Relaxed structures: P63mc BeO(0001)A on Pnma SnSe(100)

12 cells of BeO(0001)A on 4 of SnSe(100), with [01-10] along [001]; the film is strained by +2.0% and −1.1% in the plane and −0.1% along its normal. The learned potential PET-MAD placed the film on the substrate, for up to three pairs of terminations. DFT then relaxed up to 6 Å on each side of the interface, with the rest of the substrate held and the rest of the film rigid, and the same atoms of each slab alone.

The strained slab of P63mc BeO(0001)A alone (108 Be and 108 O atoms), relaxed in r2SCAN+rVV10:
216
Lattice="0 9.2161 0 -8.2244 -4.6081 0 0 0 33.6" pbc="T T F"
O -3.501 -1.457 7.284
O -6.243 3.151 7.284
O -0.759 3.152 7.284
Be -7.84 -0.795 8.256
Be -4.644 -0.795 8.256
Be -2.357 -0.795 8.256
Be -6.243 1.834 8.268
Be -0.759 1.834 8.268
Be -7.386 3.813 8.256
Be -5.099 3.813 8.256
Be -1.903 3.813 8.256
Be -3.501 6.442 8.268
O -6.242 0.111 8.598
O -0.76 0.111 8.599
O -3.501 4.718 8.598
Be -6.242 -2.956 8.863
Be -3.501 1.652 8.863
Be -0.759 6.26 8.863
O -7.573 -2.227 9.032
O -4.912 -2.227 9.032
O -3.501 0.138 9.03
O -7.654 2.381 9.032
O -4.831 2.381 9.032
O -2.171 2.381 9.032
O -6.243 4.746 9.03
O -0.759 4.746 9.03
O -2.09 6.989 9.032
Be -6.242 0.113 10.422
Be -0.76 0.112 10.423
Be -3.501 4.72 10.422
Be -7.629 -2.185 10.636
Be -4.856 -2.186 10.636
Be -3.501 0.089 10.637
Be -7.597 2.423 10.636
Be -4.888 2.423 10.636
Be -2.114 2.423 10.636
Be -6.242 4.697 10.637
Be -0.759 4.697 10.637
Be -2.146 7.031 10.635
O -7.597 -0.637 11.119
O -4.888 -0.638 11.119
O -2.115 -0.637 11.119
O -6.243 1.641 11.118
O -0.759 1.641 11.118
O -7.629 3.971 11.119
O -4.856 3.971 11.119
O -2.146 3.971 11.119
O -3.501 6.249 11.118
O -6.243 -2.953 11.158
O -3.501 1.656 11.158
O -0.76 6.263 11.158
Be -6.243 -2.961 12.769
Be -7.613 -0.657 12.769
Be -4.872 -0.657 12.769
Be -2.13 -0.657 12.769
Be -6.243 1.647 12.769
Be -3.501 1.647 12.769
Be -0.76 1.647 12.769
Be -7.613 3.951 12.769
Be -4.872 3.951 12.769
Be -2.13 3.951 12.769
Be -3.501 6.255 12.769
Be -0.76 6.255 12.769
O -7.613 -2.204 13.3
O -4.872 -2.204 13.3
O -6.242 0.1 13.3
O -3.501 0.1 13.3
O -0.759 0.1 13.3
O -7.613 2.404 13.3
O -4.872 2.404 13.3
O -2.13 2.404 13.3
O -6.242 4.708 13.3
O -3.501 4.708 13.3
O -0.759 4.708 13.3
O -2.13 7.012 13.3
Be -7.613 -2.195 14.951
Be -4.872 -2.195 14.951
Be -6.243 0.109 14.951
Be -3.501 0.11 14.951
Be -0.76 0.11 14.951
Be -7.613 2.413 14.951
Be -4.872 2.413 14.951
Be -2.13 2.413 14.951
Be -6.243 4.718 14.951
Be -3.501 4.718 14.951
Be -0.76 4.718 14.951
Be -2.13 7.022 14.951
O -6.242 -2.952 15.482
O -7.613 -0.647 15.482
O -4.872 -0.647 15.482
O -2.13 -0.647 15.482
O -6.242 1.657 15.482
O -3.501 1.657 15.482
O -0.76 1.657 15.482
O -7.613 3.961 15.482
O -4.872 3.961 15.482
O -2.13 3.961 15.482
O -3.501 6.265 15.482
O -0.76 6.265 15.482
Be -6.243 -2.961 17.133
Be -7.613 -0.657 17.133
Be -4.872 -0.657 17.133
Be -2.13 -0.657 17.133
Be -6.243 1.647 17.133
Be -3.501 1.647 17.133
Be -0.76 1.647 17.133
Be -7.613 3.951 17.133
Be -4.872 3.951 17.133
Be -2.13 3.951 17.133
Be -3.501 6.255 17.133
Be -0.76 6.255 17.133
O -7.613 -2.204 17.664
O -4.872 -2.204 17.664
O -6.242 0.1 17.664
O -3.501 0.1 17.664
O -0.759 0.1 17.664
O -7.613 2.404 17.664
O -4.872 2.404 17.664
O -2.13 2.404 17.664
O -6.242 4.708 17.664
O -3.501 4.708 17.664
O -0.759 4.708 17.664
O -2.13 7.012 17.664
Be -7.613 -2.195 19.315
Be -4.872 -2.195 19.315
Be -6.243 0.109 19.315
Be -3.501 0.11 19.315
Be -0.76 0.11 19.315
Be -7.613 2.413 19.315
Be -4.872 2.413 19.315
Be -2.13 2.413 19.315
Be -6.243 4.718 19.315
Be -3.501 4.718 19.315
Be -0.76 4.718 19.315
Be -2.13 7.022 19.315
O -6.242 -2.952 19.846
O -7.613 -0.647 19.846
O -4.872 -0.647 19.846
O -2.13 -0.647 19.846
O -6.242 1.657 19.846
O -3.501 1.657 19.846
O -0.76 1.657 19.846
O -7.613 3.961 19.846
O -4.872 3.961 19.846
O -2.13 3.961 19.846
O -3.501 6.265 19.846
O -0.76 6.265 19.846
Be -6.243 -2.961 21.497
Be -7.613 -0.657 21.497
Be -4.872 -0.657 21.497
Be -2.13 -0.657 21.497
Be -6.243 1.647 21.497
Be -3.501 1.647 21.497
Be -0.76 1.647 21.497
Be -7.613 3.951 21.497
Be -4.872 3.951 21.497
Be -2.13 3.951 21.497
Be -3.501 6.255 21.497
Be -0.76 6.255 21.497
O -7.613 -2.204 22.028
O -4.872 -2.204 22.028
O -6.242 0.1 22.028
O -3.501 0.1 22.028
O -0.759 0.1 22.028
O -7.613 2.404 22.028
O -4.872 2.404 22.028
O -2.13 2.404 22.028
O -6.242 4.708 22.028
O -3.501 4.708 22.028
O -0.759 4.708 22.028
O -2.13 7.012 22.028
Be -7.584 -2.211 23.663
Be -4.901 -2.211 23.663
Be -6.243 0.108 23.665
Be -3.501 0.143 23.66
Be -0.76 0.108 23.665
Be -7.643 2.397 23.663
Be -4.843 2.397 23.663
Be -2.16 2.397 23.663
Be -3.501 4.716 23.665
Be -6.243 4.751 23.66
Be -0.76 4.751 23.66
Be -2.101 7.005 23.663
O -6.243 -2.948 24.166
O -7.598 -0.639 24.217
O -4.887 -0.639 24.216
O -2.116 -0.639 24.217
O -6.243 1.64 24.216
O -0.76 1.64 24.216
O -3.501 1.66 24.166
O -7.629 3.969 24.216
O -4.857 3.969 24.217
O -2.146 3.969 24.216
O -3.501 6.248 24.216
O -0.76 6.268 24.166
Be -7.867 -0.797 25.791
Be -4.617 -0.798 25.788
Be -2.384 -0.797 25.791
Be -6.242 1.909 25.8
Be -0.759 1.909 25.8
Be -7.358 3.81 25.788
Be -5.125 3.811 25.791
Be -1.875 3.81 25.788
Be -3.501 6.517 25.8
Be -6.242 -2.961 25.905
Be -3.5 1.647 25.905
Be -0.759 6.255 25.905
O -7.617 -2.214 26.306
O -4.867 -2.213 26.306
O -3.501 0.1 26.307
O -7.608 2.395 26.306
O -4.875 2.394 26.306
O -2.125 2.395 26.306
O -6.243 4.708 26.307
O -0.76 4.708 26.307
O -2.134 7.002 26.306
